Relaxed point defects in Sr4HfO6 (R-3c)

Each is one defect in a periodic cell, named by the atoms that it adds and removes. Nearby atoms may have rearranged, and its site needn't be the most stable one. Unless it was free, the lattice is the bulk crystal's, which may come from another functional.

One interstitial S atom (Hf6O36SSr24, charge +1, atomic moments summing to 0.8 μB), loosely relaxed in r2SCAN:
67
Lattice="4.9622 -8.5948 0 -4.9622 -8.5948 0 0 0 -12.1205" pbc="T T T"
Sr -2.684 -11.142 -11.755
O -0.902 -12.832 -11.384
O -0.554 -9.892 -11.364
O 1.751 -11.695 -11.202
Sr 1.463 -14.272 -11.079
Sr 1.766 -8.754 -11.074
Sr 0.039 -5.628 -11.097
O 4.107 -10.058 -10.879
O -3.269 -8.404 -10.926
O 3.955 -7.219 -10.872
Hf 0.005 -11.466 -10.079
S 0.243 -2.735 -10.027
O 1.019 -7.051 -9.297
O -1.678 -5.908 -9.287
O 0.745 -4.217 -9.174
Sr -1.765 -14.118 -9.052
Sr -1.481 -8.673 -9.111
Sr 4.941 -8.594 -9.059
O -1.704 -11.274 -8.93
O 0.623 -13.014 -8.795
O 0.941 -10.09 -8.797
Sr 2.836 -11.73 -8.7
Hf -0.068 -5.858 -8.008
O -0.64 -15.604 -7.266
O -3.315 -8.863 -7.254
O 3.812 -9.907 -7.197
Sr -0.163 -11.429 -7.028
Sr 1.739 -8.4 -7
Sr -3.26 -5.961 -6.993
Sr 1.338 -2.859 -7.043
O -0.719 -7.347 -6.825
O 1.656 -5.55 -6.842
O -1.034 -4.407 -6.81
Hf 4.923 -8.589 -6.035
O 1.017 -12.759 -5.285
O -1.736 -11.686 -5.19
O 0.567 -9.851 -5.225
Sr -1.425 -14.325 -5.03
Sr 3.185 -11.246 -4.985
Sr -1.811 -8.813 -5.015
Sr 0 -5.754 -5.02
O 3.251 -8.33 -4.803
O -3.929 -7.234 -4.821
O 0.613 -1.56 -4.812
Hf -0.009 -11.448 -4.008
O 1.699 -5.964 -3.255
O -0.632 -4.156 -3.253
O -1.035 -7.079 -3.214
Sr 1.745 -3.067 -3.109
Sr 1.421 -8.569 -3.022
Sr 4.933 -8.556 -3.03
Sr -3.164 -5.496 -3.044
O 1.742 -11.196 -2.859
O -0.566 -13.051 -2.794
O -1.047 -10.167 -2.698
Hf 0.032 -5.705 -2.019
O -4.022 -9.92 -1.257
O 0.699 -15.586 -1.216
O 3.274 -8.748 -1.198
Sr 3.228 -5.921 -1.051
Sr 0.245 -11.488 -1.008
Sr -1.693 -8.3 -1.046
Sr -1.324 -2.834 -0.978
O 1.146 -4.379 -0.873
O 0.632 -7.256 -0.758
O -1.646 -5.435 -0.786
Hf 0.031 -17.069 -0.02

One interstitial S atom (Hf6O36SSr24, charge +3, atomic moments summing to 0.8 μB), loosely relaxed in r2SCAN:
67
Lattice="4.9622 -8.5948 0 -4.9622 -8.5948 0 0 0 -12.1205" pbc="T T T"
Hf -0.003 -17.163 -12.119
Sr -2.964 -11.119 -11.77
O -1.016 -12.803 -11.301
O 1.734 -11.629 -11.262
O -0.706 -9.944 -11.305
Sr 1.472 -14.339 -11.162
Sr 1.738 -8.719 -11.163
Sr 0.034 -5.605 -11.171
O -3.237 -8.301 -10.923
O 3.898 -7.327 -10.854
O -0.464 -1.691 -10.942
Hf 0.11 -11.486 -10.173
O 1.002 -6.985 -9.361
O 0.956 -4.01 -9.421
O -1.598 -5.722 -9.348
Sr -1.385 -8.526 -9.195
S -3.436 -11.218 -9.082
Sr 3.276 -5.672 -9.091
Sr 0.045 -0.077 -9.093
Sr 3.119 -11.653 -8.993
O 0.589 -12.96 -8.825
O -1.951 -11.428 -8.756
O 0.803 -10.071 -8.839
Hf -0.033 -5.836 -8.009
O -0.558 -15.632 -7.331
O 3.85 -9.941 -7.262
O -3.258 -9.05 -7.251
Sr -0.112 -11.422 -7.014
Sr 1.763 -8.441 -7.024
Sr -3.238 -5.859 -7.023
O -0.724 -7.319 -6.927
O 1.671 -5.528 -6.878
O -0.957 -4.362 -6.875
Sr 1.186 -3.005 -6.403
Hf 4.944 -8.58 -6.066
O 1.017 -12.746 -5.297
O -1.731 -11.707 -5.163
O 0.569 -9.852 -5.237
Sr -1.424 -14.33 -5.026
Sr 3.106 -11.211 -4.986
Sr -1.837 -8.824 -4.994
Sr -0.046 -5.845 -5.025
O 3.246 -8.336 -4.888
O -3.921 -7.218 -4.899
O 0.58 -1.496 -4.696
Hf -0.014 -11.455 -4.001
O 1.68 -6.004 -3.272
O -0.619 -4.175 -3.336
O -1.06 -7.092 -3.228
Sr -0.073 -17.047 -3.034
Sr 1.784 -14.095 -3.048
Sr -3.21 -11.625 -3.03
Sr 1.395 -8.591 -3.014
O -0.603 -13.056 -2.797
O 1.712 -11.225 -2.83
O -1.03 -10.144 -2.727
Hf 0.006 -5.712 -2.059
O -3.954 -9.84 -1.367
O 0.637 -15.565 -1.175
O 3.254 -8.799 -1.173
Sr -1.765 -8.294 -1.074
Sr -1.369 -2.818 -1.068
Sr 0.113 -11.483 -1.038
Sr 3.198 -5.934 -1.036
O 1.084 -4.35 -0.902
O 0.609 -7.255 -0.767
O -1.671 -5.416 -0.824

One interstitial S atom (Hf16O96SSr64), loosely relaxed in r2SCAN:
177
Lattice="9.9244 5.7299 8.0803 -9.9244 5.7299 8.0803 0 -11.4597 8.0803" pbc="T T T"
Sr -0.03 -0.129 3.005
O 1.655 -0.296 4.831
O -0.616 1.548 4.803
O -1.187 -1.324 4.919
Sr 1.428 -2.878 5.013
Sr 1.764 2.629 5.029
Sr -3.223 0.208 5.069
O 4.297 1.267 5.249
O -3.226 3.098 5.216
O -0.999 -4.398 5.283
Hf -0.031 -0.014 6.048
O 3.291 -3.089 6.836
O -4.343 -1.311 6.848
O 1.024 4.371 6.852
Sr -4.781 2.865 7.05
Sr -0.002 -5.741 7.102
Sr -1.781 -2.659 7.114
Sr 3.164 -0.228 7.063
Sr 4.928 2.837 7.061
Sr -1.345 2.862 7.069
O 0.622 -1.589 7.282
O -1.698 0.263 7.303
O 1.019 1.336 7.27
Hf -0.006 -11.389 8.041
Hf 4.966 -2.857 8.083
Sr -7.718 3.185 8.6
O -5.848 1.504 8.824
O -5.508 4.434 8.836
O -1.065 -7.052 8.889
O 1.686 -5.976 8.887
O -0.628 -4.148 8.889
O 3.847 1.505 8.871
O -3.178 2.636 8.903
O 6.544 2.622 8.905
O 4.258 4.425 8.852
Sr 1.414 -8.597 9.104
Sr -3.196 -5.533 9.105
Sr 1.77 -3.079 9.088
Sr -3.538 -0.004 9.087
Sr -0.008 -0.011 9.083
Sr 6.4 0.028 9.1
Sr 1.734 3.063 9.08
Sr -3.162 5.533 9.097
Sr 6.707 5.506 9.089
O 8.983 4.355 9.205
O -8.233 5.895 9.248
O -0.962 -10.039 9.299
O 4.316 -4.437 9.301
O -3.279 -2.657 9.292
O -5.999 -1.524 9.32
O 3.907 -1.528 9.302
O -0.623 4.167 9.311
O 1.686 5.979 9.297
Hf -0.002 -5.731 10.113
Hf -4.871 2.86 10.116
Hf 4.853 2.864 10.08
S -9.814 2.758 10.195
O 3.274 -8.845 10.882
O -4.333 -7.004 10.893
O 1.03 -1.362 10.893
O -1.687 -0.257 10.899
O 8.249 -0.18 10.929
O 0.62 1.555 10.883
O -3.912 7.248 10.895
O 5.998 7.255 10.878
O -8.947 1.375 11.001
Sr -1.746 -8.422 11.106
Sr 3.183 -5.947 11.111
Sr -4.948 -2.874 11.108
Sr -1.407 -2.869 11.113
Sr 4.941 -2.87 11.111
Sr -6.684 0.21 11.117
Sr 3.158 0.189 11.103
Sr -1.742 2.659 11.111
Sr -6.404 5.689 11.097
Sr 0.007 5.729 11.112
Sr 3.54 5.732 11.107
O 0.642 -7.307 11.331
O -1.683 -5.483 11.332
O 1.049 -4.392 11.332
O -4.264 1.29 11.337
O -6.541 3.095 11.312
O 3.172 3.085 11.296
O -3.85 4.215 11.326
O 5.512 1.296 11.366
O 5.831 4.234 11.363
Sr 7.714 2.594 11.515
Hf -4.952 -8.586 12.114
Hf -0.006 -0.013 12.114
Hf -4.969 8.577 12.116
Hf 9.899 -0.111 12.181
O -6 -4.198 12.913
O 3.896 -4.219 12.916
O -3.26 -3.105 12.911
O 6.618 -3.097 12.914
O -5.566 -1.279 12.909
O 4.302 -1.304 12.92
O -1.024 4.386 12.927
O 1.697 5.463 12.895
O -0.627 7.305 12.91
Sr -3.529 -5.723 13.122
Sr 0.001 -5.736 13.135
Sr 6.368 -5.733 13.125
Sr -8.126 -2.665 13.133
Sr 1.764 -2.664 13.131
Sr -3.17 -0.196 13.136
Sr -4.916 2.884 13.137
Sr 1.345 2.862 13.131
Sr 4.787 2.868 13.147
Sr -3.164 5.955 13.134
Sr 1.766 8.391 13.07
Sr 6.672 -0.265 13.181
O 3.909 -7.266 13.335
O 1.681 0.225 13.337
O -1.029 1.352 13.343
O 4.341 7.04 13.35
O -5.975 -7.255 13.387
O -0.647 -1.575 13.352
O 9.232 -1.61 13.38
O -8.245 0.111 13.397
O -3.291 8.807 13.362
Hf 4.931 -2.891 14.144
Hf -4.931 -2.844 14.134
Hf 0.026 5.74 14.143
O -1.684 -5.96 14.942
O 8.227 -5.833 14.876
O 0.645 -4.16 14.926
O -9.247 -4.124 14.901
O -3.909 1.527 14.946
O 5.971 1.522 14.894
O 0.989 10.129 14.881
O 3.226 2.628 14.98
O -4.296 4.453 14.953
Sr 3.17 -5.542 15.142
Sr -6.693 -5.449 15.091
Sr -1.766 -3.072 15.15
Sr -0.005 0.002 15.143
Sr 3.222 5.527 15.125
Sr 8.126 -3.082 15.154
Sr -6.376 -0.007 15.156
Sr 3.527 -0.012 15.156
Sr -1.767 3.091 15.165
Sr -1.412 8.598 15.248
O 1.171 7.054 15.28
O 5.564 -4.452 15.372
O -4.307 -4.431 15.354
O -6.623 -2.64 15.359
O 3.258 -2.627 15.366
O -3.901 -1.52 15.366
O 5.994 -1.533 15.361
O 0.618 4.17 15.388
O -1.651 6.011 15.379
Hf 0.004 -5.723 16.163
Hf 4.949 2.855 16.165
O -1.051 -1.344 16.943
O 1.68 -0.248 16.945
O -0.644 1.576 16.948
Sr -4.954 -2.873 17.169
Sr 1.405 -2.866 17.162
Sr 4.946 -2.861 17.17
Sr -3.19 0.202 17.167
Sr 1.753 2.674 17.175
Sr 0.047 5.802 17.184
O -1.03 -4.375 17.386
O 4.323 1.277 17.387
O -3.28 3.104 17.403
Hf -0.002 -0.007 18.166
O 3.274 -3.077 18.986
O -4.323 -1.304 18.976
O 0.979 4.323 18.99
Sr -1.773 -2.659 19.198
Sr 3.189 -0.2 19.176
Sr -1.433 2.842 19.167
O 0.624 -1.583 19.389
O -1.696 0.24 19.384
O 1.056 1.324 19.387
Sr -0.013 0.02 21.184

One interstitial Co atom (CoHf6O36Sr24, charge +3, atomic moments summing to 3.8 μB), loosely relaxed in r2SCAN:
67
Lattice="4.9622 -8.5948 0 -4.9622 -8.5948 0 0 0 -12.1205" pbc="T T T"
Sr -2.808 -11.193 -11.71
O -0.851 -12.832 -11.419
O -0.618 -9.896 -11.431
O 1.846 -11.527 -11.232
Sr 1.694 -8.668 -11.181
Sr 1.506 -14.227 -11.138
Sr 0.044 -5.473 -11.093
O 3.839 -7.309 -10.957
O -3.236 -8.152 -10.922
O 0.073 -1.798 -10.425
Hf 0.112 -11.427 -10.164
O 0.991 -6.961 -9.352
Sr -1.389 -8.538 -9.261
O -1.656 -5.737 -9.331
O -1.823 -11.28 -9.169
Sr -0.141 -16.94 -9.094
Sr -1.812 -14.042 -9.091
Co -3.635 -10.887 -9.088
O 0.759 -4.062 -9.004
Sr 3.135 -11.659 -8.921
O 0.831 -10.024 -8.853
O 0.578 -12.932 -8.834
Hf -0.08 -5.811 -8.019
O -3.449 -9.552 -7.744
O 3.711 -9.868 -7.263
O -0.55 -15.573 -7.23
Sr -0.234 -11.368 -7.089
Sr 1.648 -8.415 -7.042
Sr -3.263 -5.804 -7.009
O -0.857 -7.366 -6.95
O 1.619 -5.686 -6.763
O -1.042 -4.417 -6.75
Sr 1.176 -3.173 -6.469
Hf 4.82 -8.635 -6.054
O 0.981 -12.74 -5.336
O -1.75 -11.738 -5.169
O 0.531 -9.846 -5.243
Sr -1.441 -14.35 -5.016
Sr 3.088 -11.276 -5.031
O -3.856 -7.332 -4.953
Sr -0.098 -5.931 -5.011
Sr -1.832 -8.865 -4.941
O 3.271 -8.364 -4.838
O 0.617 -1.528 -4.804
Hf -0.016 -11.474 -4.032
O 1.68 -6.036 -3.257
O -0.605 -4.185 -3.326
O -1.072 -7.124 -3.165
Sr -3.172 -5.52 -3.054
Sr -0.018 -17.147 -3.036
Sr 1.413 -8.607 -3.009
Sr 1.779 -3.084 -3.034
O 1.748 -11.23 -2.896
O -0.572 -13.068 -2.806
O -1.034 -10.166 -2.736
Hf 0.023 -5.72 -2.032
O -3.951 -9.889 -1.261
O 0.653 -15.602 -1.229
Sr 0.225 -11.474 -1.051
O 3.317 -8.912 -1.116
Sr -1.328 -2.84 -1.128
Sr -1.693 -8.309 -1.032
Sr 3.227 -5.924 -1.049
O 1.121 -4.351 -0.897
O -1.658 -5.379 -0.816
O 0.621 -7.216 -0.728
Hf -4.854 -8.481 -0.019

One interstitial Co atom (CoHf6O36Sr24, charge +1, atomic moments summing to 2 μB), loosely relaxed in r2SCAN:
67
Lattice="4.9622 -8.5948 0 -4.9622 -8.5948 0 0 0 -12.1205" pbc="T T T"
O -0.984 -12.802 -11.365
O 1.761 -11.683 -11.352
Sr -3.061 -11.148 -11.358
O -0.586 -9.877 -11.417
Sr 1.787 -8.737 -11.152
Sr 1.47 -14.307 -11.146
Sr 0.074 -5.557 -11.116
O -0.615 -1.578 -10.985
O -3.259 -8.311 -10.92
O 3.921 -7.235 -10.912
Hf 0.108 -11.451 -10.164
O 1.056 -6.992 -9.359
O -1.624 -5.826 -9.36
Sr -1.375 -8.571 -9.236
O 0.752 -4.013 -9.174
Sr -1.731 -14.108 -9.114
Sr 4.908 -8.64 -9.133
Sr -1.75 -3.062 -9.051
O -1.598 -11.175 -9.049
O 0.648 -12.983 -8.86
O 1.041 -10.071 -8.914
Co -3.392 -10.938 -8.54
Hf -0.013 -5.78 -8.067
O -3.367 -9.309 -7.385
O -0.558 -15.657 -7.322
O 3.783 -9.963 -7.207
Sr -0.134 -11.388 -7.099
Sr 1.756 -8.413 -7.075
Sr -3.229 -5.85 -7.072
O -0.748 -7.384 -6.999
O 1.638 -5.684 -6.765
O -1.045 -4.482 -6.775
Sr 1.101 -3.266 -6.236
Hf -0.033 -0.056 -6.085
O 1.003 -12.768 -5.33
O 0.579 -9.859 -5.258
O -1.717 -11.736 -5.188
Sr -1.431 -14.37 -5.033
Sr 3.077 -11.257 -5.015
Sr -1.852 -8.917 -5.039
O -3.84 -7.285 -4.972
Sr -0.121 -6.012 -5.031
O 3.299 -8.354 -4.858
O 0.624 -1.514 -4.692
Hf -0.01 -11.486 -4.043
O -0.603 -4.214 -3.371
O 1.675 -6.034 -3.281
O -1.072 -7.136 -3.16
Sr 0.021 -17.073 -3.042
Sr 1.427 -8.609 -3.011
Sr -3.149 -5.505 -3.02
Sr -3.175 -11.626 -2.934
O 1.713 -11.257 -2.854
O -0.599 -13.082 -2.835
O -1.028 -10.153 -2.795
Hf 0.024 -5.717 -2.039
O -3.89 -9.866 -1.273
O 3.294 -8.77 -1.261
O 0.669 -15.55 -1.219
Sr 0.073 -11.493 -1.041
Sr -1.729 -8.354 -1.024
Sr 3.212 -5.932 -1.025
Sr -1.385 -2.816 -1.034
O 1.08 -4.32 -0.875
O 0.672 -7.22 -0.751
O -1.64 -5.418 -0.816
Hf 0.012 -17.146 -0.018

One interstitial Co atom (CoHf6O36Sr24, charge -1), loosely relaxed in r2SCAN:
67
Lattice="4.9622 -8.5948 0 -4.9622 -8.5948 0 0 0 -12.1205" pbc="T T T"
Hf 0.007 -17.137 -12.112
O -0.536 -9.85 -11.46
O -0.911 -12.789 -11.439
Sr -3.03 -11.143 -11.412
O 1.773 -11.662 -11.329
Sr 1.429 -14.309 -11.1
Sr 1.812 -8.754 -11.118
Sr -0.047 -5.737 -11.128
O -3.228 -8.37 -10.966
O -0.664 -1.526 -10.981
O 3.981 -7.26 -10.861
Hf 0.056 -11.422 -10.17
O 0.216 -4.151 -9.466
O 1.063 -7.019 -9.329
O -1.746 -6.037 -9.276
Sr -1.637 -14.293 -9.08
O -1.634 -11.032 -9.107
Sr -4.783 -8.857 -9.058
Sr -1.371 -8.532 -9.089
Sr 3.127 -11.616 -9.019
O 0.628 -12.962 -8.875
O 1.011 -10.062 -8.89
Co 1.767 -3.396 -8.921
Hf 0.042 -5.678 -8.088
O -0.572 -15.64 -7.316
O 3.875 -9.918 -7.174
Sr -0.246 -11.422 -7.129
O -3.262 -8.848 -7.132
Sr -3.19 -5.905 -7.096
Sr 1.732 -8.374 -7.048
O -0.695 -7.311 -6.896
O -1.035 -4.39 -6.803
O 1.645 -5.688 -6.729
Sr 1.169 -2.95 -6.573
Hf -0.023 -17.13 -6.03
O 0.991 -12.726 -5.34
O 0.555 -9.848 -5.293
O -1.757 -11.669 -5.157
Sr -0.072 -5.826 -5.052
Sr -1.446 -14.307 -5.037
Sr 3.123 -11.22 -5.03
Sr -1.819 -8.778 -5.037
O 3.226 -8.298 -4.821
O -3.965 -7.157 -4.807
O 0.608 -1.46 -4.68
Hf -0.019 -11.432 -4.067
O 1.676 -5.948 -3.254
O -0.643 -4.151 -3.298
O -1.069 -7.077 -3.216
Sr -0.061 -17.068 -3.006
Sr 1.768 -14.076 -3.027
Sr -3.213 -11.603 -3.002
Sr 1.399 -8.56 -3.024
O 1.721 -11.193 -2.888
O -0.609 -13.026 -2.826
O -1.02 -10.105 -2.78
Hf 0.003 -5.691 -2.041
O -3.944 -9.873 -1.299
O 0.633 -15.53 -1.211
O 3.252 -8.757 -1.22
Sr 0.138 -11.451 -1.059
Sr -1.742 -8.354 -1.047
Sr 3.209 -5.893 -1.018
Sr -1.36 -2.824 -0.987
O 0.651 -7.263 -0.825
O -1.694 -5.453 -0.831
O 1.039 -4.343 -0.841

One interstitial Co atom (CoHf6O36Sr24, atomic moments summing to 1.1 μB), loosely relaxed in r2SCAN:
67
Lattice="4.9622 -8.5948 0 -4.9622 -8.5948 0 0 0 -12.1205" pbc="T T T"
O -0.983 -12.84 -11.368
O 1.727 -11.677 -11.366
O -0.633 -9.923 -11.396
Sr 1.417 -14.313 -11.17
Sr 1.828 -8.803 -11.17
Sr -3.159 -11.205 -11.08
Sr 0.04 -5.608 -11.14
O -3.25 -8.283 -11.01
O 3.912 -7.269 -10.903
O -0.612 -1.572 -10.921
Hf 0.076 -11.491 -10.148
Sr -1.189 -8.349 -9.54
O 1.039 -7.046 -9.364
O -1.676 -5.886 -9.375
O 0.647 -4.155 -9.27
Sr -1.771 -14.117 -9.105
Sr -4.908 -8.609 -9.104
Sr -1.74 -3.064 -9.083
O -1.668 -11.379 -8.994
O 0.671 -13.037 -8.894
O 1.04 -10.121 -8.927
Co -2.497 -10.042 -8.1
Hf -0.018 -5.735 -8.101
O -0.692 -15.619 -7.3
O 3.876 -9.937 -7.269
O -3.332 -8.715 -7.194
Sr -0.084 -11.463 -7.089
Sr 1.695 -8.412 -7.11
Sr -3.224 -5.95 -7.091
O -0.694 -7.314 -6.929
O 1.637 -5.59 -6.822
O -1.07 -4.425 -6.832
Sr 1.156 -3.122 -6.649
Hf 4.848 -8.575 -6.043
O 1.012 -12.802 -5.286
O 0.575 -9.903 -5.271
O -1.748 -11.788 -5.185
Sr -1.838 -8.862 -5.11
Sr -0.079 -5.868 -5.051
Sr -1.457 -14.349 -5.024
Sr 3.098 -11.265 -5.023
O 3.197 -8.383 -4.827
O -4.002 -7.234 -4.828
O 0.585 -1.557 -4.796
Hf -0.041 -11.49 -4.049
O 1.652 -6.014 -3.259
O -0.652 -4.187 -3.304
O -1.085 -7.108 -3.222
Sr 1.739 -14.127 -3.038
Sr 1.361 -8.614 -3.03
Sr 4.912 -8.581 -3.034
Sr 1.747 -3.068 -2.983
O -0.644 -13.07 -2.81
O 1.678 -11.243 -2.845
O -1.064 -10.147 -2.816
Hf -0.019 -5.735 -2.039
O 0.609 -15.596 -1.263
O -3.938 -9.923 -1.256
O 3.249 -8.82 -1.23
Sr -1.785 -8.404 -1.09
Sr 0.014 -11.488 -1.043
Sr 3.19 -5.939 -1.033
Sr -1.405 -2.855 -1.041
O 1.048 -4.366 -0.851
O 0.612 -7.285 -0.772
O -1.688 -5.458 -0.814
Hf 0.004 -17.173 -0.02

One interstitial Co atom (CoHf6O36Sr24, charge +2, atomic moments summing to 2.9 μB), loosely relaxed in r2SCAN:
67
Lattice="4.9622 -8.5948 0 -4.9622 -8.5948 0 0 0 -12.1205" pbc="T T T"
O -0.994 -12.79 -11.361
Sr -3.023 -11.102 -11.433
O -0.59 -9.867 -11.439
O 1.756 -11.671 -11.339
Sr 1.473 -14.296 -11.153
Sr 1.764 -8.703 -11.17
Sr 0.072 -5.49 -11.122
O -0.574 -1.589 -10.991
O -3.262 -8.312 -10.904
O 3.906 -7.239 -10.902
Hf 0.105 -11.438 -10.183
O 1.042 -6.93 -9.379
O -1.619 -5.747 -9.372
Sr -1.332 -8.531 -9.295
Sr -1.715 -14.131 -9.119
O -1.648 -11.103 -9.104
Sr 4.878 -8.637 -9.148
O 0.746 -3.912 -9.085
Sr 3.162 -11.656 -9.048
O 1.006 -10.046 -8.921
O 0.601 -12.942 -8.847
Co -3.387 -10.987 -8.545
Hf -0.047 -5.795 -8.04
O -3.355 -9.491 -7.465
O -0.539 -15.677 -7.353
O 3.787 -9.974 -7.221
Sr -0.183 -11.345 -7.101
Sr 1.721 -8.417 -7.078
Sr -3.274 -5.814 -7.061
O -0.785 -7.388 -7.031
O 1.624 -5.682 -6.763
O -1.066 -4.492 -6.754
Hf 4.884 -8.647 -6.074
Sr 1.046 -3.283 -6.145
O 0.977 -12.743 -5.349
O 0.57 -9.846 -5.258
O -1.741 -11.724 -5.177
Sr -1.44 -14.356 -5.012
Sr 3.054 -11.274 -5.014
Sr -1.858 -8.924 -4.999
O -3.833 -7.295 -5.012
Sr -0.137 -6.053 -5.024
O 3.292 -8.346 -4.882
O 0.639 -1.467 -4.692
Hf -0.021 -11.474 -4.043
O -0.568 -4.205 -3.411
O 1.67 -6.053 -3.281
O -1.097 -7.118 -3.141
Sr 0.006 -17.031 -3.035
Sr 1.413 -8.601 -3.005
Sr -3.16 -5.486 -3.008
Sr -3.174 -11.601 -2.923
O 1.713 -11.264 -2.864
O -0.613 -13.067 -2.837
O -1.022 -10.137 -2.784
Hf 0.024 -5.696 -2.046
O -3.889 -9.828 -1.29
O 3.287 -8.768 -1.251
O 0.669 -15.528 -1.205
Sr 0.087 -11.492 -1.049
Sr -1.725 -8.327 -1.03
Sr 3.21 -5.922 -1.031
Sr -1.383 -2.804 -1.029
O 1.088 -4.294 -0.893
O -1.643 -5.38 -0.826
O 0.662 -7.181 -0.734
Hf 0.009 -17.126 -0.021

One interstitial Co atom (CoHf6O36Sr24, charge +4, atomic moments summing to 2.8 μB), loosely relaxed in r2SCAN:
67
Lattice="4.9622 -8.5948 0 -4.9622 -8.5948 0 0 0 -12.1205" pbc="T T T"
Sr -2.81 -11.171 -11.732
O -0.837 -12.835 -11.408
O -0.645 -9.917 -11.375
O 1.863 -11.507 -11.205
Sr 1.69 -8.672 -11.179
Sr 1.534 -14.218 -11.113
Sr 0.062 -5.492 -11.1
O -3.269 -8.208 -10.941
O 3.837 -7.352 -10.904
Hf 0.139 -11.457 -10.155
O 0.127 -2.025 -10.179
Sr -1.36 -8.531 -9.297
O 0.967 -7.016 -9.338
O -1.626 -5.725 -9.336
Sr -1.754 -14.143 -9.08
O -1.792 -11.482 -9.063
Sr 4.877 -8.465 -9.086
O 0.934 -4.198 -9.088
Co 1.442 -2.499 -9.076
Sr 3.102 -11.684 -8.854
O 0.635 -12.94 -8.825
O 0.798 -10.044 -8.821
O -3.298 -9.715 -7.967
Hf -0.071 -5.853 -8.004
O -0.511 -15.599 -7.266
O 3.763 -9.87 -7.218
Sr -0.228 -11.397 -7.056
Sr 1.619 -8.435 -7.041
Sr -3.262 -5.806 -6.988
O -0.88 -7.37 -6.943
O -1.013 -4.406 -6.784
O 1.613 -5.7 -6.746
Sr 1.157 -3.164 -6.424
Hf 4.742 -8.574 -5.987
O 0.987 -12.728 -5.31
O 0.514 -9.828 -5.229
O -1.763 -11.723 -5.148
Sr -1.466 -14.304 -4.982
Sr 3.078 -11.283 -5.011
Sr -0.105 -5.929 -5
Sr -1.844 -8.849 -4.896
O -3.884 -7.297 -4.935
O 3.221 -8.317 -4.802
O 0.637 -1.474 -4.816
Hf -0.024 -11.448 -4.016
O -0.613 -4.165 -3.33
O -1.089 -7.107 -3.153
O 1.664 -6.005 -3.244
Sr 1.776 -14.089 -3.058
Sr -0.024 -17.136 -3.026
Sr 1.394 -8.582 -2.982
Sr 1.772 -3.074 -3.023
O 1.738 -11.207 -2.884
O -0.592 -13.04 -2.795
O -1.049 -10.153 -2.705
Hf 0.001 -5.702 -2.024
O 0.638 -15.536 -1.242
O -4.012 -9.882 -1.228
Sr -1.34 -2.819 -1.151
O 3.297 -8.866 -1.117
Sr 3.197 -5.879 -1.06
Sr 0.225 -11.47 -1.036
Sr -1.684 -8.305 -1.028
O 1.113 -4.333 -0.895
O -1.667 -5.353 -0.805
O 0.605 -7.215 -0.729
Hf 0.09 -16.98 -0.064

One interstitial P atom (Hf6O36PSr24, charge -3), loosely relaxed in r2SCAN:
67
Lattice="4.9622 -8.5948 0 -4.9622 -8.5948 0 0 0 -12.1205" pbc="T T T"
O -0.694 -10.01 -11.521
O 1.683 -11.808 -11.389
O -1.058 -12.903 -11.334
Sr 1.434 -14.345 -11.193
Sr 1.787 -8.798 -11.181
Sr -3.151 -11.309 -11.118
O -3.168 -8.363 -11.052
Sr -0.026 -5.685 -11.069
O 4.005 -7.341 -10.855
O -0.526 -1.615 -10.901
Hf 0.012 -11.482 -10.156
O 1.195 -7.066 -9.534
Sr -1.694 -14.168 -9.16
O 0.964 -9.991 -9.236
Sr -4.599 -8.592 -9.159
Sr -1.26 -8.611 -9.182
O -1.623 -6.031 -9.198
O 0.709 -4.243 -9.217
O -1.706 -11.147 -8.994
O 0.593 -12.989 -8.903
Sr -1.721 -3.113 -8.903
Hf 0.181 -5.926 -8.018
Sr 2.165 -8.598 -7.552
O -0.496 -15.668 -7.467
O -0.417 -1.368 -7.451
O -3.007 -8.571 -7.199
O -0.117 -7.796 -7.193
Sr -0.029 -11.14 -7.072
Sr -3.276 -5.782 -7.148
O 2.158 -10.895 -7.03
O 1.986 -5.694 -7.005
Sr 1.456 -2.971 -7.028
Hf -4.802 -8.533 -6.14
P -0.832 -4.767 -6.041
O 0.708 -12.778 -5.279
O -1.781 -11.499 -5.229
Sr -1.286 -14.256 -5.12
O 3.294 -8.283 -5.069
Sr 0.76 -6.988 -5.1
Sr 3.103 -10.938 -4.979
Sr -1.857 -8.799 -4.973
O 0.488 -9.668 -4.872
O -3.955 -7.096 -4.85
O 0.735 -1.339 -4.726
Hf -0.125 -11.432 -4.008
Sr -2.86 -5.34 -3.455
O -0.963 -7.121 -3.22
Sr -0.117 -16.974 -3.074
O 1.76 -6.168 -3.076
Sr 1.657 -3.04 -3.078
O -0.849 -13.019 -2.856
O -0.615 -4.061 -2.924
O 1.63 -11.331 -2.785
O -1.115 -10.16 -2.638
Sr 1.254 -8.779 -2.641
Hf 0.015 -5.727 -2.041
O -3.987 -9.899 -1.346
O 0.563 -15.584 -1.196
O 3.249 -8.883 -1.201
Sr -0.047 -11.67 -1.034
Sr -1.787 -8.393 -1.023
Sr 3.156 -5.967 -0.988
Sr -1.415 -2.92 -0.937
O -1.667 -5.582 -0.759
O 0.609 -7.336 -0.699
O 1.112 -4.44 -0.719
Hf -4.938 -8.632 -0.036
